Relaxed structures: Pmmn TaNi3(010) on P6/mmm VB2(10-11)

5 cells of TaNi3(010) on 8 of VB2(10-11), with [100] along [2-1-1-3]; the film is strained by +1.0% and −0.5% in the plane and +0.1% along its normal. The learned potential PET-MAD placed the film on the substrate, for up to three pairs of terminations. DFT then relaxed up to 6 Å on each side of the interface, with the rest of the substrate held and the rest of the film rigid, and the same atoms of each slab alone.

The interface (96 B, 75 Ni, 25 Ta and 48 V atoms), relaxed in r2SCAN+rVV10:
244
Lattice="1.4928 3.9666 0 -20.8991 7.9332 0 0 0 38.4" pbc="T T F"
B -2.985 1.213 7.676
B 0.001 1.213 7.676
B -13.434 5.179 7.676
B -10.448 5.179 7.676
B -7.463 5.18 7.676
B -4.477 5.179 7.676
B -17.913 9.146 7.676
B -14.927 9.146 7.676
B -4.478 1.85 8.101
B -1.493 1.85 8.101
V -8.957 3.562 8.098
V -5.971 3.562 8.098
V -2.986 3.562 8.098
V 0 3.562 8.098
B -14.928 5.816 8.101
B -11.942 5.816 8.101
B -8.957 5.816 8.101
B -5.971 5.816 8.101
V -19.406 7.529 8.098
V -16.421 7.529 8.098
V -13.435 7.529 8.098
V -10.45 7.529 8.098
B -19.406 9.783 8.101
B -16.421 9.783 8.101
B -7.464 2.906 9.599
B -4.478 2.905 9.599
B -1.492 2.905 9.599
B -17.913 6.872 9.599
B -14.928 6.872 9.599
B -11.942 6.872 9.599
B -8.956 6.872 9.599
B -19.406 10.839 9.599
V -2.985 1.208 9.971
V 0.001 1.208 9.971
V -13.434 5.175 9.971
V -10.449 5.175 9.971
V -7.463 5.175 9.971
V -4.478 5.175 9.971
V -17.913 9.141 9.971
V -14.927 9.141 9.971
B -8.957 3.472 10.261
B -5.971 3.472 10.261
B -2.985 3.472 10.261
B 0 3.472 10.261
B -19.406 7.438 10.261
B -16.421 7.438 10.261
B -13.435 7.438 10.261
B -10.449 7.438 10.261
B -1.493 0.622 11.573
B -11.943 4.589 11.573
B -8.957 4.589 11.573
B -5.972 4.589 11.573
B -2.986 4.589 11.573
B -19.407 8.556 11.573
B -16.421 8.556 11.573
B -13.435 8.556 11.573
V -7.464 2.877 11.895
V -4.478 2.877 11.895
V -1.493 2.877 11.895
V -17.913 6.844 11.895
V -14.928 6.844 11.895
V -11.942 6.844 11.895
V -8.957 6.844 11.895
V -19.406 10.81 11.895
B -2.986 1.175 12.222
B 0 1.175 12.222
B -13.435 5.141 12.222
B -10.45 5.141 12.222
B -7.464 5.141 12.222
B -4.478 5.141 12.222
B -17.913 9.108 12.222
B -14.928 9.108 12.222
B -5.971 2.298 13.529
B -2.986 2.298 13.529
B 0 2.298 13.529
B -16.421 6.265 13.529
B -13.435 6.265 13.529
B -10.45 6.265 13.529
B -7.464 6.265 13.529
B -17.913 10.232 13.529
V -1.498 0.6 13.83
V -11.938 4.564 13.842
V -5.976 4.577 13.841
V -2.978 4.567 13.825
V -19.41 8.529 13.835
V -16.423 8.52 13.844
V -8.95 4.567 13.851
V -13.448 8.534 13.851
B -7.459 2.87 14.19
B -4.479 2.867 14.168
B -1.491 2.858 14.164
B -17.917 6.813 14.187
B -14.931 6.822 14.193
B -11.947 6.821 14.186
B -8.95 6.827 14.196
B -19.412 10.784 14.166
B -4.463 4.016 15.447
B -10.433 3.993 15.51
B -7.442 4.004 15.509
B -1.489 3.981 15.465
B 1.474 3.97 15.456
B -17.938 7.933 15.497
B -14.942 7.937 15.514
B -11.951 7.96 15.471
V -5.945 2.314 15.832
V -2.977 2.288 15.781
V -0.016 2.258 15.799
V -13.449 6.25 15.836
V -10.442 6.262 15.83
V -7.452 6.275 15.832
V -17.931 10.201 15.785
V -14.954 10.2 15.838
B -1.512 0.574 16.126
B -11.933 4.559 16.137
B -2.961 4.574 16.1
B -19.436 8.495 16.14
B -8.94 4.561 16.188
B -5.934 4.586 16.16
B -16.452 8.486 16.162
B -13.447 8.514 16.18
B -4.436 1.716 17.449
B -1.517 1.673 17.497
B -11.957 5.664 17.485
B -8.953 5.701 17.505
B -16.486 9.605 17.479
V -4.38 3.94 17.589
V 1.423 3.857 17.612
B -5.914 5.65 17.633
V -11.905 7.872 17.628
B -19.463 9.552 17.562
V -1.496 3.94 17.683
V -10.466 3.973 17.725
V -7.371 3.993 17.714
V -17.989 7.888 17.713
V -14.969 7.879 17.727
B -13.478 9.553 17.655
B -2.936 2.313 18.118
B -0.045 2.256 18.074
B -7.423 6.281 18.145
B -18.01 10.209 18.099
B -5.913 2.311 18.204
B -13.486 6.286 18.18
B -15.005 10.132 18.179
B -10.498 6.223 18.261
Ni -12.233 5.381 19.45
Ni -4.329 2.029 19.467
Ni -8.931 6.026 19.51
Ni -16.799 9.668 19.501
Ni -5.03 4.654 19.587
Ni -13.044 8.069 19.556
Ni -20.505 8.851 19.596
Ni -0.178 3.293 19.735
Ni -8.508 3.528 19.72
Ni -16.436 7.291 19.741
Ta -1.976 1.543 20.556
Ni -2.707 3.876 20.555
Ni -10.974 7.131 20.597
Ta -14.375 6.329 20.708
Ni -19.05 10.49 20.679
Ta -6.316 2.886 20.807
Ni -6.99 5.341 20.769
Ta -18.539 7.989 20.805
Ni -14.985 8.888 20.802
Ta -10.391 4.513 20.865
Ni -4.054 2.155 21.927
Ni 0.167 0.734 21.981
Ni -0.408 3.166 22.03
Ni -4.663 4.595 22.009
Ni -12.377 5.43 21.991
Ni -8.851 6.234 22.033
Ni -12.914 7.954 22.023
Ni -17.036 9.608 22.02
Ni -8.286 3.712 22.131
Ni -16.478 7.083 22.096
Ni -1.854 1.409 23.195
Ta -2.498 3.885 23.173
Ta -10.86 7.085 23.23
Ta -19.172 10.324 23.208
Ni -6.033 2.902 23.273
Ni -10.243 4.568 23.311
Ta -6.688 5.411 23.259
Ni -14.34 6.217 23.254
Ni -18.531 7.826 23.276
Ta -14.97 8.733 23.278
Ni 0.158 0.676 24.494
Ni -4.013 2.21 24.483
Ni -0.433 3.147 24.504
Ni -8.224 3.783 24.55
Ni -4.595 4.684 24.518
Ni -12.386 5.403 24.51
Ni -8.794 6.288 24.525
Ni -16.551 7.028 24.54
Ni -12.946 7.904 24.529
Ni -17.133 9.512 24.524
Ta -1.964 1.451 25.777
Ta -6.144 3.038 25.777
Ni -2.604 3.959 25.777
Ta -10.324 4.624 25.777
Ni -6.784 5.545 25.777
Ta -14.504 6.211 25.777
Ni -10.964 7.132 25.777
Ta -18.684 7.798 25.777
Ni -15.144 8.719 25.777
Ni -19.324 10.305 25.777
Ni 0.152 0.648 27.029
Ni -4.028 2.235 27.029
Ni -0.426 3.134 27.039
Ni -8.208 3.821 27.029
Ni -4.605 4.721 27.039
Ni -12.388 5.408 27.029
Ni -8.785 6.308 27.039
Ni -16.567 6.995 27.029
Ni -12.965 7.894 27.039
Ni -17.145 9.481 27.039
Ni -1.85 1.41 28.298
Ni -6.029 2.997 28.298
Ta -2.483 3.916 28.328
Ni -10.209 4.583 28.298
Ta -6.663 5.503 28.328
Ni -14.389 6.17 28.298
Ta -10.842 7.09 28.328
Ni -18.569 7.756 28.298
Ta -15.022 8.676 28.328
Ta -19.202 10.263 28.328
Ni 0.141 0.653 29.584
Ni -4.038 2.239 29.584
Ni -0.407 3.128 29.593
Ni -8.218 3.826 29.584
Ni -4.587 4.714 29.593
Ni -12.398 5.413 29.584
Ni -8.766 6.301 29.593
Ni -16.578 6.999 29.584
Ni -12.946 7.888 29.593
Ni -17.126 9.474 29.593
Ta -2.003 1.466 30.665
Ta -6.183 3.052 30.665
Ta -10.362 4.639 30.665
Ta -14.542 6.226 30.665
Ta -18.722 7.812 30.665
Ni -2.561 3.943 30.781
Ni -6.741 5.53 30.781
Ni -10.921 7.117 30.781
Ni -15.101 8.703 30.781
Ni -19.281 10.29 30.781

The strained slab of Pmmn TaNi3(010) alone (75 Ni and 25 Ta atoms), relaxed in r2SCAN+rVV10:
100
Lattice="1.4928 3.9666 0 -20.8991 7.9332 0 0 0 25.6" pbc="T T F"
Ni 0.117 0.658 7.19
Ni -4.063 2.245 7.19
Ni -0.429 3.132 7.244
Ni -8.242 3.831 7.19
Ni -4.609 4.719 7.244
Ni -12.422 5.418 7.19
Ni -8.789 6.305 7.244
Ni -16.602 7.004 7.19
Ni -12.969 7.892 7.244
Ni -17.149 9.478 7.244
Ni -2.598 3.955 8.231
Ni -6.777 5.542 8.231
Ni -10.957 7.128 8.231
Ni -15.137 8.714 8.231
Ni -19.317 10.301 8.231
Ta -1.975 1.453 8.374
Ta -6.155 3.039 8.374
Ta -10.335 4.626 8.374
Ta -14.515 6.212 8.374
Ta -18.695 7.799 8.374
Ni 0.151 0.646 9.63
Ni -4.029 2.233 9.63
Ni -0.414 3.128 9.646
Ni -8.209 3.819 9.63
Ni -4.594 4.715 9.646
Ni -12.389 5.406 9.63
Ni -8.774 6.301 9.646
Ni -16.568 6.993 9.63
Ni -12.954 7.888 9.646
Ni -17.134 9.475 9.646
Ta -2.474 3.91 10.836
Ta -6.654 5.497 10.836
Ta -10.834 7.083 10.836
Ta -15.014 8.67 10.836
Ta -19.193 10.256 10.836
Ni -1.845 1.405 10.868
Ni -6.025 2.992 10.868
Ni -10.204 4.579 10.868
Ni -14.384 6.165 10.868
Ni -18.564 7.752 10.868
Ni 0.159 0.643 12.112
Ni -4.021 2.23 12.112
Ni -0.418 3.13 12.122
Ni -8.201 3.817 12.112
Ni -4.597 4.716 12.122
Ni -12.381 5.403 12.112
Ni -8.777 6.303 12.122
Ni -16.561 6.99 12.112
Ni -12.957 7.89 12.122
Ni -17.137 9.476 12.122
Ta -1.961 1.448 13.38
Ta -6.14 3.035 13.38
Ni -2.6 3.956 13.38
Ta -10.32 4.622 13.38
Ni -6.78 5.543 13.38
Ta -14.5 6.208 13.38
Ni -10.96 7.13 13.38
Ta -18.68 7.795 13.38
Ni -15.14 8.716 13.38
Ni -19.32 10.303 13.38
Ni 0.155 0.645 14.632
Ni -4.024 2.232 14.632
Ni -0.422 3.132 14.642
Ni -8.204 3.819 14.632
Ni -4.602 4.718 14.642
Ni -12.384 5.405 14.632
Ni -8.781 6.305 14.642
Ni -16.564 6.992 14.632
Ni -12.961 7.892 14.642
Ni -17.141 9.478 14.642
Ni -1.846 1.407 15.901
Ni -6.026 2.994 15.901
Ta -2.479 3.914 15.931
Ni -10.206 4.581 15.901
Ta -6.659 5.5 15.931
Ni -14.385 6.167 15.901
Ta -10.839 7.087 15.931
Ni -18.565 7.754 15.901
Ta -15.018 8.674 15.931
Ta -19.198 10.26 15.931
Ni 0.145 0.65 17.187
Ni -4.035 2.237 17.187
Ni -0.403 3.125 17.196
Ni -8.214 3.823 17.187
Ni -4.583 4.712 17.196
Ni -12.394 5.41 17.187
Ni -8.763 6.298 17.196
Ni -16.574 6.997 17.187
Ni -12.942 7.885 17.196
Ni -17.122 9.472 17.196
Ta -1.999 1.463 18.268
Ta -6.179 3.05 18.268
Ta -10.359 4.636 18.268
Ta -14.538 6.223 18.268
Ta -18.718 7.81 18.268
Ni -2.558 3.941 18.384
Ni -6.737 5.527 18.384
Ni -10.917 7.114 18.384
Ni -15.097 8.701 18.384
Ni -19.277 10.287 18.384

The interface (96 B, 75 Ni, 25 Ta and 48 V atoms), relaxed in r2SCAN+rVV10:
244
Lattice="1.4928 3.9666 0 -20.8991 7.9332 0 0 0 38.4" pbc="T T F"
B -2.985 1.213 7.378
B 0.001 1.213 7.378
B -13.434 5.179 7.378
B -10.448 5.179 7.378
B -7.463 5.18 7.378
B -4.477 5.179 7.378
B -17.913 9.146 7.378
B -14.927 9.146 7.378
B -4.478 1.85 7.803
B -1.493 1.85 7.803
V -8.957 3.562 7.799
V -5.971 3.562 7.799
V -2.986 3.562 7.799
V 0 3.562 7.799
B -14.928 5.816 7.803
B -11.942 5.816 7.803
B -8.957 5.816 7.803
B -5.971 5.816 7.803
V -19.406 7.529 7.799
V -16.421 7.529 7.799
V -13.435 7.529 7.799
V -10.45 7.529 7.799
B -19.406 9.783 7.803
B -16.421 9.783 7.803
B -7.464 2.906 9.301
B -4.478 2.905 9.301
B -1.492 2.905 9.301
B -17.913 6.872 9.301
B -14.928 6.872 9.301
B -11.942 6.872 9.301
B -8.956 6.872 9.301
B -19.406 10.839 9.301
V -2.985 1.208 9.673
V 0.001 1.208 9.673
V -13.434 5.175 9.673
V -10.449 5.175 9.673
V -7.463 5.175 9.673
V -4.478 5.175 9.673
V -17.913 9.141 9.673
V -14.927 9.141 9.673
B -8.957 3.472 9.963
B -5.971 3.472 9.963
B -2.985 3.472 9.963
B 0 3.472 9.963
B -19.406 7.438 9.963
B -16.421 7.438 9.963
B -13.435 7.438 9.963
B -10.449 7.438 9.963
B -1.493 0.622 11.275
B -11.943 4.589 11.275
B -8.957 4.589 11.275
B -5.972 4.589 11.275
B -2.986 4.589 11.275
B -19.407 8.556 11.275
B -16.421 8.556 11.275
B -13.435 8.556 11.275
V -7.464 2.877 11.597
V -4.478 2.877 11.597
V -1.493 2.877 11.597
V -17.913 6.844 11.597
V -14.928 6.844 11.597
V -11.942 6.844 11.597
V -8.957 6.844 11.597
V -19.406 10.81 11.597
B -2.986 1.175 11.923
B 0 1.175 11.923
B -13.435 5.141 11.923
B -10.45 5.141 11.923
B -7.464 5.141 11.923
B -4.478 5.141 11.923
B -17.913 9.108 11.923
B -14.928 9.108 11.923
B -5.971 2.298 13.231
B -2.986 2.298 13.231
B 0 2.298 13.231
B -16.421 6.265 13.231
B -13.435 6.265 13.231
B -10.45 6.265 13.231
B -7.464 6.265 13.231
B -17.913 10.232 13.231
V -11.942 4.573 13.543
V -8.959 4.572 13.538
V -5.976 4.57 13.536
V -2.983 4.553 13.54
V -19.403 8.531 13.547
V -16.416 8.527 13.544
V -13.432 8.538 13.544
V -1.503 0.599 13.553
B -7.471 2.86 13.874
B -4.481 2.854 13.878
B -1.493 2.85 13.891
B -17.911 6.823 13.886
B -14.924 6.832 13.883
B -11.935 6.837 13.885
B -8.955 6.83 13.875
B -19.409 10.789 13.888
B -0.006 0.014 15.189
B -10.448 3.999 15.169
B -7.479 3.985 15.175
B -4.499 3.983 15.178
B -1.498 3.965 15.21
B -17.906 7.95 15.194
B -14.908 7.958 15.198
B -11.922 7.974 15.196
V -5.991 2.286 15.48
V -3.003 2.277 15.539
V 0.004 2.262 15.523
V -7.483 6.247 15.516
V -16.405 6.269 15.537
V -13.405 6.276 15.511
V -10.438 6.273 15.509
V -17.908 10.211 15.505
B -3.009 4.525 15.836
B -11.925 4.585 15.845
B -8.966 4.567 15.837
B -5.989 4.553 15.831
B -19.394 8.513 15.844
B -0.017 4.534 15.886
B -16.408 8.503 15.852
B -13.413 8.531 15.852
B -4.517 1.723 17.08
B -16.415 9.652 17.115
B -8.972 5.641 17.241
B -5.998 5.623 17.233
B -14.876 5.686 17.166
B -11.866 5.7 17.236
B -19.399 9.586 17.242
B -1.532 1.635 17.315
V -7.487 3.932 17.357
V -4.52 3.941 17.377
V -1.556 3.902 17.443
V -10.465 3.977 17.364
V -17.921 7.896 17.416
V -14.9 7.934 17.407
V -11.853 7.964 17.41
V -19.359 11.859 17.367
B -13.332 6.337 17.746
B -0.012 2.242 17.796
B -6.036 2.304 17.781
B -7.476 6.221 17.812
B -3.027 2.237 17.924
B -16.372 6.245 17.877
B -10.401 6.285 17.912
B -17.929 10.185 17.88
Ni -3.182 5.62 18.99
Ni -16.424 9.472 19.038
Ni -14.561 5.887 19.127
Ni 0.227 3.601 19.228
Ni -9.122 3.586 19.276
Ta -12.052 5.92 19.743
Ni -10.013 7.438 19.682
Ni -6.769 2.579 19.765
Ni -18.13 10.925 19.83
Ta -7.349 5.097 19.986
Ta -20.196 9.334 19.952
Ta -3.271 3.416 20.106
Ni -1.269 4.957 20.12
Ta -16.45 7.278 20.053
Ni -14.492 8.623 20.265
Ni -9.802 5.404 21.112
Ni -12.054 8.251 21.068
Ni -1.281 2.493 21.312
Ni -5.48 4.133 21.291
Ni -18.243 8.58 21.269
Ni 0.679 3.932 21.427
Ni -3.478 5.646 21.376
Ni -14.051 6.669 21.368
Ni -7.763 7.067 21.459
Ni -16.307 9.908 21.477
Ni -11.959 6.2 22.444
Ta -9.911 7.714 22.428
Ni -7.765 4.819 22.516
Ta -5.62 6.34 22.518
Ni -16.163 7.717 22.531
Ni -3.528 3.301 22.579
Ta -1.423 4.761 22.575
Ta -14.076 9.167 22.602
Ni -20.288 9.544 22.558
Ta -18.227 10.968 22.565
Ni -9.811 5.481 23.742
Ni -11.885 8.501 23.744
Ni -1.378 2.399 23.823
Ni -5.572 3.996 23.796
Ni -3.516 5.475 23.829
Ni -13.944 6.979 23.826
Ni -7.716 6.993 23.848
Ni -18.129 8.664 23.792
Ni 0.67 3.852 23.851
Ni -16.071 10.124 23.867
Ta -3.47 3.117 25.068
Ni -1.338 4.576 25.068
Ta -7.65 4.704 25.068
Ni -5.517 6.163 25.068
Ta -11.83 6.291 25.068
Ni -9.697 7.75 25.068
Ta -16.01 7.877 25.068
Ni -13.877 9.336 25.068
Ta -20.19 9.464 25.068
Ni -18.057 10.923 25.068
Ni -1.411 2.335 26.324
Ni 0.662 3.814 26.319
Ni -5.591 3.922 26.324
Ni -3.518 5.401 26.319
Ni -9.771 5.508 26.324
Ni -7.697 6.988 26.319
Ni -13.951 7.095 26.324
Ni -11.877 8.574 26.319
Ni -18.131 8.682 26.324
Ni -16.057 10.161 26.319
Ni -3.584 3.158 27.593
Ta -1.462 4.62 27.611
Ni -7.763 4.744 27.593
Ta -5.642 6.207 27.611
Ni -11.943 6.331 27.593
Ta -9.822 7.793 27.611
Ni -16.123 7.918 27.593
Ta -14.002 9.38 27.611
Ni -20.303 9.504 27.593
Ta -18.182 10.966 27.611
Ni 0.619 3.828 28.774
Ni -3.561 5.415 28.774
Ni -7.741 7.002 28.774
Ni -11.921 8.588 28.774
Ni -16.1 10.175 28.774
Ni -1.401 2.33 28.878
Ni -5.581 3.917 28.878
Ni -9.761 5.504 28.878
Ni -13.941 7.09 28.878
Ni -18.121 8.677 28.878
Ta -3.45 3.105 30.034
Ta -7.63 4.692 30.034
Ta -11.81 6.278 30.034
Ta -15.99 7.865 30.034
Ta -20.17 9.452 30.034
Ni -1.401 4.597 30.154
Ni -5.581 6.184 30.154
Ni -9.761 7.771 30.154
Ni -13.941 9.357 30.154
Ni -18.12 10.944 30.154
Ni 0.613 3.827 31.09
Ni -3.567 5.414 31.09
Ni -7.747 7 31.09
Ni -11.927 8.587 31.09
Ni -16.107 10.174 31.09

The strained slab of Pmmn TaNi3(010) alone (75 Ni and 25 Ta atoms), relaxed in r2SCAN+rVV10:
100
Lattice="1.4928 3.9666 0 -20.8991 7.9332 0 0 0 25.6" pbc="T T F"
Ni 0.674 3.842 6.775
Ni -3.508 5.423 6.775
Ni -7.684 7.02 6.776
Ni -11.867 8.599 6.775
Ni -16.046 10.186 6.775
Ni -1.351 4.616 7.689
Ni -5.529 6.207 7.689
Ni -9.71 7.791 7.689
Ni -13.89 9.377 7.689
Ni -18.069 10.965 7.689
Ta -3.384 3.117 7.837
Ta -7.562 4.71 7.837
Ta -11.743 6.292 7.837
Ta -15.923 7.878 7.837
Ta -20.102 9.467 7.837
Ni -1.345 2.348 8.985
Ni -5.524 3.936 8.985
Ni -9.704 5.522 8.985
Ni -13.885 7.108 8.985
Ni -18.064 8.695 8.985
Ni 0.659 3.853 9.085
Ni -3.521 5.44 9.085
Ni -7.7 7.028 9.085
Ni -11.881 8.613 9.085
Ni -16.061 10.2 9.085
Ta -1.431 4.648 10.249
Ta -5.611 6.236 10.249
Ta -9.791 7.822 10.249
Ta -13.971 9.408 10.249
Ta -18.151 10.995 10.249
Ni -3.541 3.181 10.276
Ni -7.72 4.769 10.276
Ni -11.901 6.354 10.276
Ni -16.081 7.941 10.276
Ni -20.26 9.528 10.276
Ni -1.365 2.357 11.533
Ni 0.699 3.84 11.543
Ni -5.545 3.944 11.533
Ni -3.481 5.426 11.543
Ni -9.725 5.531 11.532
Ni -7.66 7.013 11.543
Ni -13.904 7.117 11.533
Ni -11.84 8.6 11.543
Ni -18.084 8.704 11.533
Ni -16.02 10.186 11.543
Ta -3.426 3.14 12.8
Ni -1.293 4.599 12.8
Ta -7.605 4.726 12.8
Ni -5.473 6.185 12.8
Ta -11.785 6.313 12.8
Ni -9.652 7.772 12.8
Ta -15.965 7.9 12.8
Ni -13.832 9.359 12.8
Ta -20.145 9.486 12.8
Ni -18.012 10.945 12.8
Ni -1.367 2.358 14.057
Ni 0.707 3.837 14.052
Ni -5.547 3.944 14.057
Ni -3.473 5.423 14.052
Ni -9.726 5.531 14.057
Ni -7.653 7.01 14.052
Ni -13.906 7.118 14.057
Ni -11.833 8.597 14.052
Ni -18.086 8.704 14.057
Ni -16.012 10.183 14.052
Ni -3.539 3.18 15.325
Ta -1.418 4.642 15.343
Ni -7.719 4.767 15.325
Ta -5.597 6.229 15.343
Ni -11.899 6.353 15.325
Ta -9.777 7.816 15.343
Ni -16.078 7.94 15.325
Ta -13.957 9.402 15.343
Ni -20.258 9.527 15.325
Ta -18.137 10.989 15.343
Ni 0.664 3.851 16.506
Ni -3.516 5.437 16.506
Ni -7.696 7.024 16.506
Ni -11.876 8.611 16.506
Ni -16.056 10.197 16.506
Ni -1.357 2.353 16.611
Ni -5.537 3.939 16.611
Ni -9.716 5.526 16.611
Ni -13.896 7.113 16.611
Ni -18.076 8.699 16.611
Ta -3.406 3.127 17.766
Ta -7.586 4.714 17.766
Ta -11.765 6.301 17.766
Ta -15.945 7.887 17.766
Ta -20.125 9.474 17.766
Ni -1.356 4.62 17.886
Ni -5.536 6.206 17.886
Ni -9.716 7.793 17.886
Ni -13.896 9.38 17.886
Ni -18.076 10.966 17.886
Ni 0.657 3.849 18.823
Ni -3.522 5.436 18.823
Ni -7.702 7.023 18.823
Ni -11.882 8.609 18.823
Ni -16.062 10.196 18.823

The interface (96 B, 75 Ni, 25 Ta and 48 V atoms), relaxed in r2SCAN+rVV10:
244
Lattice="1.4928 3.9666 0 -20.8991 7.9332 0 0 0 38.4" pbc="T T F"
B -2.985 1.213 7.526
B 0.001 1.213 7.526
B -13.434 5.179 7.526
B -10.448 5.179 7.526
B -7.463 5.18 7.526
B -4.477 5.179 7.526
B -17.913 9.146 7.526
B -14.927 9.146 7.526
V -8.957 3.562 7.948
V -5.971 3.562 7.948
V -2.986 3.562 7.948
V 0 3.562 7.948
V -19.406 7.529 7.948
V -16.421 7.529 7.948
V -13.435 7.529 7.948
V -10.45 7.529 7.948
B -4.478 1.85 7.951
B -1.493 1.85 7.951
B -14.928 5.816 7.951
B -11.942 5.816 7.951
B -8.957 5.816 7.951
B -5.971 5.816 7.951
B -19.406 9.783 7.951
B -16.421 9.783 7.951
B -7.464 2.906 9.449
B -4.478 2.905 9.449
B -1.492 2.905 9.449
B -17.913 6.872 9.449
B -14.928 6.872 9.449
B -11.942 6.872 9.449
B -8.956 6.872 9.449
B -19.406 10.839 9.449
V -2.985 1.208 9.821
V 0.001 1.208 9.821
V -13.434 5.175 9.821
V -10.449 5.175 9.821
V -7.463 5.175 9.821
V -4.478 5.175 9.821
V -17.913 9.141 9.821
V -14.927 9.141 9.821
B -8.957 3.472 10.112
B -5.971 3.472 10.112
B -2.985 3.472 10.112
B 0 3.472 10.112
B -19.406 7.438 10.112
B -16.421 7.438 10.112
B -13.435 7.438 10.112
B -10.449 7.438 10.112
B -1.493 0.622 11.423
B -11.943 4.589 11.423
B -8.957 4.589 11.423
B -5.972 4.589 11.423
B -2.986 4.589 11.423
B -19.407 8.556 11.423
B -16.421 8.556 11.423
B -13.435 8.556 11.423
V -7.464 2.877 11.745
V -4.478 2.877 11.745
V -1.493 2.877 11.745
V -17.913 6.844 11.745
V -14.928 6.844 11.745
V -11.942 6.844 11.745
V -8.957 6.844 11.745
V -19.406 10.81 11.745
B -2.986 1.175 12.072
B 0 1.175 12.072
B -13.435 5.141 12.072
B -10.45 5.141 12.072
B -7.464 5.141 12.072
B -4.478 5.141 12.072
B -17.913 9.108 12.072
B -14.928 9.108 12.072
B -5.971 2.298 13.379
B -2.986 2.298 13.379
B 0 2.298 13.379
B -16.421 6.265 13.379
B -13.435 6.265 13.379
B -10.45 6.265 13.379
B -7.464 6.265 13.379
B -17.913 10.232 13.379
V -1.498 0.609 13.685
V -11.943 4.559 13.699
V -8.961 4.556 13.702
V -5.975 4.573 13.702
V -2.979 4.574 13.7
V -19.4 8.538 13.684
V -16.424 8.53 13.699
V -13.444 8.528 13.691
B -7.465 2.858 14.043
B -4.478 2.868 14.039
B -1.494 2.874 14.032
B -17.916 6.826 14.026
B -14.931 6.819 14.031
B -11.947 6.811 14.027
B -8.963 6.817 14.037
B -19.405 10.803 14.021
B 0.001 0.059 15.302
B -4.467 4.01 15.332
B -1.486 4.014 15.342
B -14.947 7.932 15.35
B -11.951 7.931 15.313
B -17.912 7.956 15.329
B -7.467 3.99 15.352
B -8.971 7.927 15.353
V 0.01 2.336 15.649
V -13.445 6.212 15.647
V -14.932 10.201 15.635
V -5.959 2.301 15.678
V -2.975 2.321 15.676
V -10.464 6.223 15.67
V -7.475 6.25 15.674
V -17.921 10.226 15.664
B -1.496 0.635 15.985
B -8.988 4.529 16.02
B -5.966 4.568 16.01
B -2.96 4.582 16.029
B -19.398 8.544 15.959
B -16.434 8.507 16.038
B -13.455 8.489 15.977
B -10.458 8.479 16.02
B -19.39 9.656 17.344
B -4.437 1.729 17.413
B -1.496 1.747 17.358
B -11.96 5.591 17.408
B -9.044 5.632 17.36
B -5.966 5.665 17.421
V -20.876 7.971 17.441
B -13.435 9.558 17.365
V -4.454 3.98 17.502
V -11.999 7.841 17.467
V -17.949 7.872 17.501
B -16.456 9.576 17.505
V -7.462 3.964 17.553
V -1.434 3.997 17.578
V -14.93 7.862 17.573
V -8.988 7.869 17.608
B -16.411 6.236 17.761
B 0.027 2.336 17.892
B -7.536 6.204 17.873
B -13.47 6.168 17.999
B -5.964 2.291 18.079
B -17.937 10.225 18.071
B -2.95 2.314 18.22
B -10.531 6.198 18.205
Ni -1.114 1.7 19.401
Ni -8.958 5.444 19.403
Ni -17.526 8.813 19.647
Ni -5.392 3.482 19.67
Ta -3.098 4.95 19.703
Ni -13.223 7.237 19.662
Ta -10.974 8.694 19.695
Ta -19.628 10.953 19.768
Ta -6.716 6.755 19.86
Ta -15.401 10.159 19.869
Ni -2.937 2.662 20.806
Ni -8.895 7.703 20.83
Ni -0.848 4.085 20.861
Ni -10.969 6.319 20.875
Ni -15.254 7.814 20.911
Ni -13.177 9.338 20.997
Ni -6.965 4.53 21.094
Ni -19.585 8.968 21.092
Ni -17.462 10.684 21.147
Ni -4.916 5.827 21.197
Ta -0.799 1.882 22.115
Ta -4.85 3.551 22.244
Ni -2.714 4.98 22.215
Ta -9.001 5.376 22.177
Ta -13.11 6.995 22.179
Ta -17.349 8.433 22.238
Ni -10.975 8.45 22.192
Ni -6.89 6.793 22.311
Ni -15.201 9.931 22.292
Ni -19.567 11.309 22.258
Ni -2.79 2.779 23.454
Ni -0.75 4.232 23.463
Ni -6.953 4.492 23.532
Ni -11.093 6.145 23.464
Ni -9.03 7.617 23.455
Ni -15.261 7.694 23.487
Ni -19.545 9.163 23.517
Ni -13.183 9.21 23.498
Ni -17.444 10.697 23.549
Ni -4.898 5.908 23.575
Ni -0.793 2.066 24.722
Ta -2.824 5.122 24.741
Ni -9.128 5.325 24.739
Ni -13.271 6.921 24.743
Ta -11.151 8.385 24.735
Ta 1.333 3.537 24.759
Ni -4.944 3.669 24.769
Ta -7.006 6.778 24.775
Ni -17.486 8.469 24.765
Ta -15.348 9.945 24.764
Ni -2.766 2.881 26.015
Ni -0.693 4.357 26.017
Ni -6.946 4.468 26.015
Ni -4.873 5.943 26.017
Ni -11.126 6.055 26.015
Ni -9.053 7.53 26.017
Ni -15.305 7.641 26.015
Ni -13.232 9.117 26.017
Ni -19.485 9.228 26.015
Ni -17.412 10.703 26.017
Ta -0.648 2.075 27.298
Ta -4.828 3.662 27.298
Ni -2.697 5.121 27.268
Ta -9.008 5.248 27.298
Ni -6.877 6.708 27.268
Ta -13.187 6.835 27.298
Ni -11.056 8.295 27.268
Ta -17.367 8.422 27.298
Ni -15.236 9.881 27.268
Ni -19.416 11.468 27.268
Ni -2.767 2.88 28.49
Ni -0.687 4.356 28.495
Ni -6.947 4.467 28.49
Ni -4.866 5.943 28.495
Ni -11.126 6.054 28.49
Ni -9.046 7.53 28.495
Ni -15.306 7.64 28.49
Ni -13.226 9.116 28.495
Ni -19.486 9.227 28.49
Ni -17.406 10.703 28.495
Ta -2.806 5.163 29.764
Ta -6.986 6.75 29.764
Ta -11.166 8.337 29.764
Ta -15.346 9.923 29.764
Ta -19.526 11.51 29.764
Ni -0.766 2.119 29.859
Ni -4.946 3.705 29.859
Ni -9.126 5.292 29.859
Ni -13.306 6.879 29.859
Ni -17.486 8.465 29.859
Ni -2.782 2.885 30.903
Ni -0.728 4.371 30.924
Ni -6.962 4.472 30.903
Ni -4.908 5.958 30.924
Ni -11.142 6.059 30.903
Ni -9.088 7.544 30.924
Ni -15.321 7.645 30.903
Ni -13.268 9.131 30.924
Ni -19.501 9.232 30.903
Ni -17.448 10.718 30.924
